Relaxed structures from a DFT study of an O vacancy near the interface of amorphous ZrO2 on amorphous SiO2

They can include metastable forms and reference structures, such as a clean host or a free molecule. Learned potentials proposed many of the starting structures, and made any amorphous part.

A periodic cell (O149Si35Zr40), relaxed in r2SCAN:
224
Lattice="11 0 0 0 11 0 0 0 24.5741" pbc="T T T"
O 7.037 3.705 0.128
Zr 8.014 7.394 0.056
Si 7.994 2.384 0.191
Zr 3.269 10.775 0.224
O 0.751 8.687 0.482
O 1.161 3.298 0.559
O 7.034 1.269 0.948
Zr 4.311 7.584 0.887
O 9.312 2.816 1.07
Zr 10.586 4.694 1.136
O 6.217 8.061 1.194
O 1.563 0.291 1.291
Zr 10.765 10.338 1.259
O 9.014 8.742 1.362
O 8.698 5.901 1.475
Zr 7.249 10.113 1.458
O 3.96 0.889 1.875
O 3.367 9.267 1.911
O 9.048 0.161 2.013
Zr 2.226 2.16 2.08
O 0.619 5.947 2.304
O 4.179 3.37 2.499
O 3.438 6.717 2.515
Zr 5.673 1.972 2.715
O 5.823 10.803 2.943
O 0.224 1.621 3.011
O 7.391 3.039 3.006
O 0.185 9.145 2.969
Zr 9.268 1.935 3.13
O 9.809 4.187 3.231
Zr 7.848 5.033 3.172
Zr 1.654 7.698 3.247
O 7.524 9.136 3.29
O 1.678 3.624 3.441
Zr 9.326 8.284 3.409
Zr 3.71 10.486 3.524
Zr 3.918 5.044 3.691
O 5.921 5.476 3.66
O 2.578 1.073 3.97
O 8.188 0.618 4.401
Zr 0.354 5.062 4.375
O 8.325 6.656 4.359
O 10.916 7.169 4.478
O 2.702 8.833 4.558
O 5.391 1.711 4.671
O 2.181 6.041 4.669
Zr 6.696 10.107 4.873
Zr 1.129 2.047 5.03
O 9.978 2.381 5.24
O 9.215 9.113 5.336
O 4.686 10.217 5.268
O 3.86 3.866 5.389
O 7.588 4.42 5.508
O 6.146 8.172 5.466
O 4.463 6.295 5.649
O 0.272 0.197 5.654
Zr 6.529 6.204 5.781
O 1.244 3.918 5.884
Zr 9.204 0.389 6.133
O 10.15 5.355 6.097
Zr 4.138 8.396 6.182
Zr 9.824 7.375 6.319
Zr 4.464 2.168 6.396
Zr 9.037 3.668 6.636
O 2.407 1.577 6.701
Zr 2.768 5.171 6.659
O 7.297 10.674 6.756
O 8.042 6.843 7.18
O 0.492 8.126 7.21
Zr 0.902 10.182 7.221
O 8.413 1.849 7.288
O 2.788 9.631 7.538
O 3.261 7.007 7.612
O 4.868 0.549 7.664
O 5.928 2.848 7.682
O 9.886 10.348 7.832
O 5.135 8.771 7.912
O 3.429 3.67 8.015
O 0.064 3.056 8.13
O 1.249 5.592 8.072
O 5.879 5.719 8.102
Zr 6.786 0.96 8.326
Zr 1.881 2.253 8.628
O 8.833 4.313 8.558
O 0.971 0.437 8.811
Zr 1.701 7.492 8.881
Zr 7.828 6.07 9.114
Zr 4.042 10.353 9.12
Zr 4.881 7.273 9.227
Zr 10.854 4.663 9.31
O 9.819 6.565 9.349
Zr 5.116 3.96 9.382
O 3.357 1.3 9.716
O 6.101 10.384 9.691
O 8.438 1.049 9.788
O 0.477 8.954 9.797
Zr 10.188 10.791 9.848
O 3.326 8.465 9.862
O 3.844 5.727 10.015
O 6.763 7.559 10.025
O 5.977 2.183 10.195
O 6.891 4.605 10.289
O 1.406 3.534 10.41
O 1.108 6.285 10.549
Zr 7.964 2.844 10.749
O 9.102 9.278 10.8
O 9.841 3.717 10.988
Zr 10.477 7.637 11.093
Zr 7.126 9.384 11.107
O 3.991 3.655 11.23
O 10.871 0.913 11.319
O 4.024 10.601 11.452
Zr 2.575 5.109 11.628
Zr 4.176 1.709 11.676
Zr 0.268 2.687 12.009
O 8.934 6.603 11.96
O 5.082 8.291 12.095
O 7.175 10.829 12.37
O 7.894 2.321 12.588
Si 4.068 9.517 12.619
O 2.358 1.767 12.689
O 0.455 7.63 12.77
O 1.066 4.405 13.012
O 5.455 1.607 13.143
O 7.327 8.156 13.132
O 3.398 5.908 13.24
O 2.654 9.108 13.232
Si 7.009 1.14 13.342
Si 8.403 6.93 13.445
Si 5.814 8.318 13.681
O 5.089 9.754 13.925
O 0.411 2.416 14.126
Si 1.751 1.484 14.205
O 7.673 5.716 14.206
Si 0.115 7.342 14.33
O 1.248 10.972 14.338
O 9.509 7.539 14.428
O 9.642 4.099 14.46
O 5.35 7.086 14.545
Si 0.291 4.276 14.617
Si 4.222 5.904 14.621
Si 1.941 9.554 14.645
O 7.514 0.919 14.821
O 4.912 4.452 14.834
O 0.52 5.902 14.851
O 0.877 8.486 15.165
O 2.838 1.892 15.293
Si 8.394 4.724 15.293
O 3.082 9.723 15.738
Si 8.089 10.589 15.755
O 7.202 3.8 15.907
O 3.452 6.273 16.008
O 0.722 3.877 16.149
O 9.627 0.201 16.207
Si 5.605 3.845 16.189
O 9.064 5.498 16.54
O 5.024 2.384 16.565
Si 3.478 1.97 16.793
Si 3.526 10.039 17.245
O 7.436 0.037 17.27
O 0.584 1.48 17.287
O 5.105 9.886 17.326
O 5.104 4.806 17.417
Si 1.031 3.032 17.479
Si 4.175 6.145 17.467
O 3.26 0.591 17.581
Si 10.157 0.738 17.609
O 2.65 3.079 17.639
O 5.22 7.331 17.8
Si 8.928 5.753 18.12
O 2.707 9.046 18.205
Si 6.379 10.321 18.192
O 9.309 1.884 18.432
O 7.57 6.507 18.413
O 3.05 6.377 18.618
O 10.178 6.637 18.625
O 10.358 10.56 18.73
O 0.29 3.564 18.832
Si 6.407 7.455 18.89
O 6.926 8.968 18.918
O 8.805 4.383 18.952
Si 9.777 3.159 19.302
Si 2.67 7.837 19.268
O 5.997 0.294 19.442
O 1.203 7.721 19.867
Si 10.672 7.288 20.009
Si 9.86 10.228 20.227
O 5.928 6.983 20.377
O 9.843 8.621 20.415
O 3.677 8.291 20.47
O 8.393 10.802 20.567
Si 6.943 0.485 20.724
O 9.617 2.889 20.912
O 7.119 2.064 20.991
O 10.494 6.191 21.212
O 10.879 10.924 21.3
Si 4.741 7.464 21.363
Si 8.274 2.826 21.816
O 3.916 6.21 21.959
O 6.207 10.848 22.022
O 7.715 4.293 22.216
O 5.394 8.393 22.546
O 1.024 7.519 22.746
Si 0.378 0.332 22.764
O 0.94 1.869 22.793
Si 10.652 6.596 22.774
O 2.524 4.099 22.97
O 5.139 4.152 22.975
Si 3.821 5.089 23.124
O 1.68 10.288 23.116
O 8.473 2.038 23.246
Si 6.089 9.734 23.152
O 9.393 7.463 23.256
Si 6.635 4.596 23.389
Si 1.903 2.802 23.715
Si 1.569 8.682 23.687
O 6.709 6.137 23.796
O 10.754 5.383 23.862
O 7.477 9.405 23.942
O 10.377 0.019 23.971
O 3.152 8.626 24.045
O 3.044 1.819 24.327
O 5.228 10.325 24.42
O 3.841 5.874 24.535

A periodic cell (O149Si35Zr40), relaxed in r2SCAN:
224
Lattice="11 0 0 0 11 0 0 0 24.5741" pbc="T T T"
O 7.054 3.713 0.114
Zr 8.036 7.384 0.113
Si 8.021 2.401 0.224
Zr 3.289 10.77 0.245
O 0.767 8.699 0.509
O 1.212 3.294 0.556
O 7.047 1.276 0.934
Zr 4.328 7.575 0.903
O 9.327 2.831 1.116
Zr 10.627 4.665 1.193
O 6.236 8.05 1.208
O 1.584 0.304 1.279
Zr 10.782 10.36 1.296
O 9.033 8.764 1.371
O 8.721 5.909 1.527
Zr 7.261 10.118 1.468
O 3.978 0.883 1.892
O 3.385 9.26 1.933
O 9.047 0.172 2.015
Zr 2.245 2.152 2.102
O 0.648 5.938 2.327
O 4.185 3.371 2.518
O 3.454 6.695 2.507
Zr 5.682 1.969 2.737
O 0.23 1.588 3.002
O 7.401 3.034 3.017
O 0.202 9.152 2.983
O 5.852 10.802 2.95
Zr 9.281 1.931 3.163
Zr 7.876 5.023 3.222
O 9.831 4.179 3.267
Zr 1.682 7.701 3.264
O 7.531 9.112 3.289
Zr 9.342 8.275 3.41
O 1.665 3.6 3.454
Zr 3.739 10.476 3.553
Zr 3.94 5.044 3.724
O 5.945 5.476 3.694
O 2.584 1.054 3.978
O 8.201 0.608 4.407
Zr 0.38 5.063 4.405
O 8.354 6.657 4.386
O 10.937 7.171 4.483
O 2.732 8.815 4.572
O 5.375 1.708 4.676
O 2.205 6.036 4.673
Zr 6.731 10.078 4.892
Zr 1.149 2.039 5.05
O 10.005 2.369 5.254
O 9.22 9.115 5.324
O 4.729 10.185 5.274
O 3.864 3.869 5.403
O 7.635 4.411 5.527
O 6.185 8.154 5.527
O 0.295 0.183 5.655
O 4.48 6.284 5.681
Zr 6.538 6.188 5.803
O 1.256 3.918 5.901
Zr 9.224 0.377 6.138
O 10.18 5.357 6.123
Zr 4.166 8.379 6.243
Zr 9.833 7.373 6.308
Zr 4.468 2.174 6.419
O 2.419 1.605 6.709
Zr 9.084 3.653 6.671
Zr 2.776 5.174 6.697
O 7.32 10.654 6.768
O 8.069 6.796 7.167
O 0.499 8.09 7.219
Zr 0.932 10.139 7.203
O 8.406 1.845 7.256
O 2.848 9.692 7.446
O 4.894 0.541 7.644
O 3.198 7.024 7.596
O 5.936 2.869 7.685
O 9.895 10.319 7.808
O 3.434 3.671 8.034
O 5.133 8.726 8.006
O 0.053 3.037 8.148
O 1.265 5.53 8.137
O 5.85 5.752 8.18
Zr 6.793 0.961 8.333
Zr 1.859 2.242 8.65
O 8.825 4.231 8.622
O 1.004 0.397 8.773
Zr 1.681 7.433 8.918
Zr 7.821 6.043 9.077
Zr 4.029 10.351 9.103
Zr 5.131 3.986 9.363
Zr 10.861 4.636 9.381
O 9.819 6.51 9.419
Zr 4.919 7.362 9.465
O 8.465 1.099 9.742
O 3.393 1.297 9.672
O 6.086 10.43 9.721
O 3.214 8.502 9.806
O 0.446 8.925 9.779
Zr 10.162 10.754 9.811
O 6.951 7.597 9.949
O 3.804 5.771 10.048
O 6.008 2.201 10.176
O 6.889 4.633 10.323
O 1.425 3.539 10.436
O 1.105 6.267 10.647
Zr 8.015 2.905 10.683
O 9.094 9.268 10.808
O 9.867 3.743 11.049
Zr 10.455 7.659 11.107
Zr 7.078 9.36 11.148
O 10.91 0.935 11.172
O 4.029 3.646 11.187
O 5.155 8.327 11.507
O 3.904 10.573 11.48
Zr 4.223 1.667 11.589
Zr 2.636 5.085 11.625
Zr 0.267 2.614 12.065
O 8.981 6.674 12.133
O 7.342 10.957 12.229
Si 4.248 9.316 12.438
O 2.39 1.871 12.543
O 7.949 2.45 12.585
O 0.427 7.857 12.803
O 5.499 1.65 13.086
O 3.552 5.991 13.147
Si 7.055 1.224 13.175
O 1.033 4.343 13.185
O 7.362 8.33 13.243
O 3.029 8.695 13.306
Si 8.433 7.115 13.562
O 5.286 9.832 13.617
O 0.306 1.834 13.926
Si 1.851 1.406 14.03
O 2.035 10.847 14.258
O 9.621 4.198 14.429
O 7.713 5.933 14.393
Si 0.126 7.607 14.362
Si 6.277 8.825 14.428
Si 4.384 6.164 14.522
O 9.521 7.827 14.547
Si 0.225 4.569 14.614
O 5.434 7.429 14.603
O 7.503 0.833 14.678
Si 2.395 9.349 14.658
O 5.081 4.709 14.765
O 0.454 6.135 14.905
O 2.751 2.186 15.103
O 1.051 8.634 15.185
Si 8.382 4.781 15.323
Si 7.518 10.648 15.767
O 7.19 3.821 15.902
O 3.49 6.405 15.878
O 3.454 9.329 15.889
O 0.626 3.822 15.986
Si 5.575 3.982 16.132
O 4.881 2.553 16.476
O 8.983 10.767 16.514
Si 3.35 2.041 16.593
O 9.095 5.433 16.617
O 6.441 0.015 16.914
O 0.142 1.376 16.995
O 3.142 0.548 17.142
Si 0.775 2.878 17.279
Si 4.21 6.315 17.333
O 5.063 4.923 17.373
Si 3.32 9.977 17.37
Si 9.852 0.589 17.628
O 2.373 2.885 17.578
O 5.345 7.453 17.562
Si 8.87 5.685 18.186
O 2.233 9.142 18.232
O 4.602 9.84 18.308
Si 6.096 10.377 18.341
O 8.999 1.747 18.424
O 7.586 6.573 18.436
O 3.121 6.591 18.495
O 0.026 3.405 18.622
O 10.145 6.483 18.739
O 7.016 9.091 18.71
Si 6.421 7.579 18.767
O 10.295 10.547 18.789
O 8.594 4.295 18.958
Si 9.564 3.046 19.237
Si 2.538 7.913 19.265
O 6.204 0.478 19.482
O 1.171 7.513 19.945
Si 10.627 7.183 20.1
O 5.828 7.201 20.224
Si 9.882 10.179 20.313
O 9.847 8.568 20.437
O 3.53 8.376 20.478
O 8.442 10.772 20.728
Si 7.025 0.52 20.853
O 9.606 2.829 20.856
O 7.144 2.09 21.145
O 10.433 6.131 21.323
Si 4.66 7.547 21.296
O 10.953 10.871 21.321
Si 8.346 2.859 21.883
O 3.937 6.217 21.867
O 6.182 10.835 22.04
O 7.811 4.339 22.244
O 5.354 8.411 22.5
Si 0.425 0.322 22.793
O 0.981 1.862 22.794
O 1.038 7.503 22.783
O 2.578 4.092 22.948
O 5.197 4.194 22.907
Si 10.66 6.591 22.861
Si 3.862 5.111 23.062
O 1.718 10.277 23.137
Si 6.083 9.706 23.168
O 8.588 2.081 23.298
O 9.427 7.494 23.323
Si 6.678 4.624 23.383
Si 1.959 2.798 23.713
Si 1.586 8.675 23.719
O 6.74 6.161 23.792
O 10.766 5.374 23.929
O 7.478 9.375 23.931
O 10.408 0.015 23.981
O 3.169 8.615 24.068
O 3.097 1.804 24.305
O 5.246 10.295 24.447
O 3.883 5.903 24.467

A periodic cell (O149Si35Zr40, charge +1, net moment 1 μB), relaxed in r2SCAN:
224
Lattice="11 0 0 0 11 0 0 0 24.5741" pbc="T T T"
O 7.043 3.712 0.102
Zr 8.031 7.404 0.064
Si 8.005 2.394 0.203
Zr 3.303 10.774 0.254
O 0.798 8.686 0.506
O 1.186 3.311 0.571
O 7.047 1.27 0.933
Zr 4.32 7.565 0.924
O 9.319 2.824 1.083
Zr 10.595 4.687 1.151
O 6.225 8.077 1.173
O 1.565 0.303 1.278
Zr 10.786 10.334 1.278
O 9.031 8.742 1.361
O 8.697 5.897 1.464
Zr 7.268 10.124 1.47
O 3.966 0.88 1.9
O 3.414 9.279 1.906
O 9.06 0.16 2.01
Zr 2.234 2.157 2.103
O 0.61 5.938 2.316
O 4.167 3.358 2.511
O 3.422 6.707 2.532
Zr 5.668 1.963 2.741
O 5.842 10.802 2.948
O 0.223 1.618 3.02
O 7.388 3.028 2.999
O 0.184 9.139 2.982
Zr 9.268 1.93 3.147
O 9.8 4.182 3.233
Zr 7.841 5.019 3.159
Zr 1.645 7.679 3.277
O 7.519 9.111 3.282
Zr 9.323 8.27 3.409
O 1.684 3.625 3.459
Zr 3.718 10.475 3.553
Zr 3.879 5.019 3.713
O 5.903 5.46 3.66
O 2.568 1.058 3.983
O 8.308 6.638 4.341
O 8.184 0.602 4.397
Zr 0.337 5.045 4.397
O 10.893 7.154 4.489
O 2.712 8.814 4.554
O 5.36 1.709 4.681
O 2.155 6.031 4.681
Zr 6.706 10.075 4.885
Zr 1.12 2.032 5.049
O 9.967 2.377 5.249
O 9.191 9.095 5.334
O 4.705 10.188 5.272
O 3.842 3.87 5.412
O 7.578 4.392 5.506
O 6.148 8.155 5.51
O 0.263 0.183 5.673
Zr 6.492 6.181 5.727
O 4.438 6.288 5.667
O 1.22 3.906 5.902
Zr 9.191 0.379 6.137
O 10.135 5.336 6.118
Zr 4.127 8.379 6.23
Zr 9.787 7.35 6.314
Zr 4.439 2.166 6.416
O 2.391 1.597 6.713
Zr 9.015 3.648 6.653
Zr 2.736 5.17 6.696
O 7.291 10.643 6.765
O 8.006 6.753 7.135
O 0.445 8.077 7.237
Zr 0.881 10.127 7.221
O 8.364 1.835 7.257
O 2.809 9.706 7.41
O 4.871 0.528 7.642
O 3.145 7.023 7.596
O 5.901 2.849 7.7
O 9.855 10.34 7.829
O 3.39 3.668 8.033
O 5.082 8.734 8.007
O 1.215 5.501 8.146
O 0.005 3.008 8.16
O 5.765 5.73 8.199
Zr 6.764 0.939 8.334
Zr 1.818 2.231 8.634
O 8.763 4.198 8.631
O 0.989 0.37 8.812
Zr 1.615 7.4 8.937
Zr 7.737 6.019 9.05
Zr 3.969 10.344 9.073
Zr 5.077 3.963 9.358
Zr 10.793 4.611 9.379
O 9.736 6.485 9.395
Zr 4.839 7.335 9.433
O 3.374 1.316 9.653
O 8.424 1.095 9.759
O 3.133 8.504 9.782
O 0.366 8.896 9.797
O 6.048 10.424 9.759
Zr 10.122 10.737 9.837
O 6.884 7.575 9.943
O 3.697 5.775 10.058
O 5.971 2.181 10.198
O 6.835 4.616 10.324
O 1.357 3.503 10.456
Zr 7.976 2.906 10.667
O 0.998 6.232 10.651
O 8.998 9.251 10.785
O 9.819 3.73 11.072
Zr 10.335 7.627 11.085
O 10.843 0.896 11.247
O 3.99 3.626 11.162
Zr 6.991 9.319 11.155
O 5.048 8.275 11.449
O 3.819 10.564 11.417
Zr 4.188 1.654 11.561
Zr 2.528 5.014 11.587
Zr 0.207 2.593 12.103
O 8.861 6.672 12.156
Si 4.09 9.261 12.327
O 7.359 10.842 12.366
O 2.373 1.924 12.559
O 7.924 2.394 12.584
O 0.284 7.86 12.783
Si 7.017 1.182 13.146
O 5.462 1.561 13.09
O 2.827 8.66 13.143
O 0.965 4.335 13.192
O 3.334 5.731 13.252
O 7.189 8.235 13.304
Si 8.328 7.082 13.599
O 5.113 9.703 13.553
O 0.327 1.895 14.014
Si 1.869 1.449 14.053
O 1.982 10.87 14.173
Si 0.006 7.619 14.34
O 5.183 7.155 14.435
Si 5.936 8.56 14.356
O 9.666 4.112 14.532
O 7.699 5.855 14.45
Si 2.257 9.346 14.512
Si 4.212 5.87 14.575
O 9.406 7.838 14.566
O 7.441 0.882 14.744
Si 0.255 4.575 14.657
O 5.054 4.495 14.815
O 0.379 6.163 14.89
O 2.831 2.147 15.137
O 0.921 8.687 15.125
Si 8.432 4.747 15.379
O 3.374 9.287 15.677
Si 8.14 0.434 16.034
O 7.278 3.731 15.955
O 3.453 6.161 16
O 0.784 3.952 16.07
Si 5.657 3.85 16.173
O 9.676 0.544 16.298
O 5.069 2.36 16.481
Si 3.485 1.999 16.605
O 9.161 5.43 16.642
Si 3.532 9.955 17.13
O 3.178 0.523 17.17
O 0.708 1.596 17.328
O 7.445 10.836 17.278
Si 1.133 3.174 17.434
O 5.163 4.783 17.423
Si 4.204 6.111 17.44
O 5.102 9.95 17.414
O 2.749 3.098 17.567
Si 10.354 0.887 17.776
O 5.261 7.314 17.752
Si 8.996 5.798 18.189
O 2.692 9.079 18.179
Si 6.329 10.28 18.336
O 7.636 6.583 18.375
O 9.424 1.978 18.535
O 3.083 6.388 18.583
O 10.248 6.691 18.646
O 10.465 10.598 18.725
O 0.372 3.701 18.787
Si 6.399 7.4 18.907
O 6.866 8.945 19.033
O 8.862 4.464 19.08
Si 2.72 7.852 19.24
O 6.114 0.408 19.444
Si 9.902 3.291 19.395
O 1.281 7.733 19.895
Si 10.752 7.306 20.048
Si 9.96 10.252 20.253
O 5.923 6.868 20.358
O 3.78 8.309 20.386
O 9.925 8.655 20.409
O 8.477 10.826 20.482
Si 7.068 0.557 20.752
O 7.293 2.128 20.959
O 9.774 2.98 20.987
O 10.537 6.204 21.223
O 10.959 10.971 21.299
Si 4.773 7.462 21.352
Si 8.395 2.895 21.861
O 3.898 6.265 21.98
O 6.325 10.899 22.01
O 7.796 4.345 22.23
O 5.466 8.448 22.447
Si 0.439 0.333 22.8
O 0.988 1.87 22.818
Si 10.674 6.603 22.802
O 1.041 7.532 22.757
O 5.185 4.194 22.896
O 2.565 4.1 22.971
Si 3.853 5.102 23.121
Si 6.138 9.766 23.13
O 1.729 10.279 23.126
O 9.404 7.47 23.244
O 8.534 2.065 23.26
Si 6.667 4.626 23.374
Si 1.948 2.812 23.742
Si 1.613 8.675 23.711
O 6.72 6.165 23.776
O 10.77 5.382 23.868
O 7.503 9.419 23.939
O 3.199 8.597 24.048
O 10.403 10.989 23.959
O 5.238 10.37 24.348
O 3.084 1.83 24.354
O 3.894 5.85 24.547

A periodic cell (O149Si35Zr40, charge +1, net moment 1 μB), relaxed in r2SCAN:
224
Lattice="11 0 0 0 11 0 0 0 24.5741" pbc="T T T"
O 7.032 3.739 0.131
Zr 8.011 7.435 0.072
Si 7.994 2.423 0.239
Zr 3.316 10.78 0.272
O 0.82 8.694 0.549
O 1.189 3.349 0.576
Zr 4.319 7.558 0.927
O 7.029 1.297 0.952
O 9.307 2.857 1.114
Zr 10.598 4.694 1.185
O 6.212 8.125 1.156
O 1.566 0.324 1.288
O 9.028 8.786 1.337
Zr 10.788 10.36 1.296
O 8.684 5.971 1.528
Zr 7.267 10.152 1.457
O 3.975 0.892 1.914
O 3.442 9.3 1.905
O 9.053 0.192 1.998
Zr 2.241 2.174 2.099
O 0.61 5.957 2.331
O 4.164 3.375 2.522
O 3.409 6.713 2.531
Zr 5.665 1.979 2.752
O 5.852 10.809 2.95
O 0.214 1.628 3.016
O 7.383 3.044 3.022
O 0.159 9.151 2.99
Zr 9.258 1.944 3.159
Zr 7.831 5.04 3.196
O 9.795 4.202 3.254
Zr 1.628 7.694 3.277
O 7.51 9.096 3.252
Zr 9.305 8.245 3.373
O 1.669 3.636 3.459
Zr 3.727 10.49 3.56
Zr 3.873 5.035 3.728
O 5.895 5.47 3.684
O 2.565 1.069 3.984
O 8.173 0.601 4.39
Zr 0.334 5.059 4.413
O 8.308 6.645 4.383
O 10.886 7.166 4.485
O 2.702 8.831 4.553
O 5.335 1.705 4.682
O 2.146 6.044 4.692
Zr 6.718 10.045 4.873
Zr 1.11 2.038 5.037
O 9.958 2.378 5.248
O 9.156 9.102 5.299
O 4.716 10.176 5.271
O 3.824 3.866 5.415
O 7.58 4.399 5.527
O 6.138 8.135 5.511
O 0.244 0.184 5.642
O 4.418 6.283 5.67
Zr 6.475 6.166 5.783
O 1.208 3.908 5.907
Zr 9.178 0.377 6.128
O 10.129 5.352 6.132
Zr 4.118 8.373 6.226
Zr 9.766 7.374 6.293
Zr 4.412 2.155 6.412
O 2.363 1.577 6.709
Zr 9.028 3.645 6.656
Zr 2.727 5.166 6.703
O 7.283 10.631 6.757
O 8.345 1.837 7.244
O 8.008 6.781 7.152
O 0.437 8.084 7.219
Zr 0.881 10.135 7.184
O 2.797 9.685 7.421
O 4.846 0.515 7.639
O 3.141 7.019 7.6
O 5.881 2.841 7.677
O 9.851 10.309 7.798
O 3.369 3.647 8.031
O 5.076 8.721 8.003
O 10.991 3.015 8.149
O 5.773 5.733 8.149
O 1.21 5.51 8.152
Zr 6.743 0.923 8.314
Zr 1.796 2.214 8.634
O 8.754 4.19 8.64
O 0.957 0.362 8.785
Zr 1.602 7.415 8.919
Zr 7.74 6.03 9.048
Zr 3.962 10.326 9.08
Zr 5.069 3.951 9.341
Zr 10.793 4.615 9.383
O 9.725 6.473 9.44
Zr 4.834 7.326 9.431
O 8.415 1.067 9.718
O 3.347 1.282 9.656
O 3.134 8.485 9.793
O 0.36 8.889 9.8
O 6.032 10.411 9.753
Zr 10.102 10.71 9.81
O 6.875 7.566 9.949
O 3.718 5.744 10.037
O 5.968 2.174 10.162
O 6.813 4.623 10.296
O 1.349 3.486 10.445
Zr 7.991 2.92 10.564
O 1.008 6.239 10.656
O 8.992 9.223 10.782
O 3.977 3.598 11.142
O 9.828 3.723 11.052
Zr 10.358 7.629 11.12
O 10.834 0.882 11.203
Zr 6.988 9.318 11.156
O 3.817 10.543 11.443
O 5.058 8.266 11.464
Zr 4.177 1.636 11.555
Zr 2.52 4.991 11.553
Zr 0.186 2.56 12.095
O 8.931 6.664 12.242
O 7.367 10.873 12.312
Si 4.118 9.253 12.36
O 2.356 1.876 12.548
O 7.929 2.446 12.476
O 0.314 7.955 12.805
Si 7.045 1.236 13.061
O 5.481 1.582 13.061
O 0.95 4.292 13.181
O 3.316 5.724 13.204
O 2.9 8.637 13.232
O 7.243 8.257 13.331
O 5.164 9.707 13.566
Si 8.385 7.117 13.668
Si 1.858 1.412 14.046
O 0.302 1.808 13.988
O 2.062 10.848 14.248
O 5.199 7.128 14.349
Si 0.055 7.657 14.358
Si 5.958 8.532 14.357
O 9.638 4.108 14.507
Si 4.203 5.867 14.516
O 7.737 5.921 14.55
O 7.599 1.027 14.616
Si 0.228 4.573 14.628
O 9.461 7.902 14.617
Si 2.356 9.328 14.607
O 5.03 4.487 14.774
O 0.366 6.161 14.837
O 2.787 2.182 15.115
O 1.018 8.647 15.193
Si 8.43 4.73 15.403
O 3.471 9.289 15.799
O 7.238 3.734 15.944
O 3.433 6.192 15.924
Si 7.93 0.424 15.98
O 0.747 3.95 16.043
Si 5.614 3.858 16.148
O 9.379 0.379 16.537
O 5.007 2.379 16.478
Si 3.423 2.004 16.585
O 9.204 5.3 16.698
O 6.802 10.792 16.831
O 3.099 0.523 17.125
O 0.527 1.585 17.242
Si 3.386 9.95 17.278
Si 1.038 3.14 17.399
O 5.112 4.81 17.378
Si 4.192 6.162 17.359
O 2.648 3.049 17.57
O 5.268 7.365 17.604
Si 10.249 0.85 17.856
O 4.754 9.915 18.093
Si 8.943 5.729 18.218
O 2.382 9.058 18.171
O 7.544 6.462 18.289
Si 6.264 10.281 18.297
O 3.099 6.435 18.519
O 9.366 1.932 18.669
O 10.136 6.682 18.703
O 0.31 3.671 18.768
Si 6.407 7.446 18.762
O 7.035 8.952 18.758
O 10.489 10.578 18.798
O 8.815 4.432 19.161
Si 2.625 7.838 19.225
O 6.452 0.48 19.32
Si 9.877 3.273 19.459
O 1.252 7.533 19.943
Si 10.702 7.241 20.1
O 5.894 7.034 20.237
Si 10.042 10.226 20.336
O 3.675 8.336 20.363
O 9.974 8.634 20.486
O 8.594 10.814 20.675
Si 7.185 0.571 20.757
O 7.351 2.142 21.008
O 9.821 3.002 21.061
O 10.475 6.16 21.289
Si 4.736 7.518 21.281
O 0.096 10.946 21.318
Si 8.432 2.918 21.919
O 3.942 6.263 21.915
O 6.295 10.882 21.9
O 7.824 4.367 22.275
O 5.43 8.473 22.401
Si 0.493 0.34 22.831
O 1.022 1.881 22.844
Si 10.65 6.618 22.844
O 1.022 7.543 22.788
O 5.201 4.205 22.884
O 2.579 4.118 22.956
Si 3.871 5.123 23.081
Si 6.117 9.792 23.071
O 1.771 10.285 23.182
O 8.547 2.081 23.312
O 9.393 7.508 23.268
Si 6.669 4.644 23.393
Si 1.623 8.671 23.747
Si 1.968 2.844 23.758
O 6.71 6.184 23.794
O 10.74 5.406 23.917
O 7.469 9.447 23.908
O 10.427 10.989 23.96
O 3.21 8.579 24.065
O 5.213 10.441 24.258
O 3.093 1.874 24.406
O 3.899 5.87 24.507
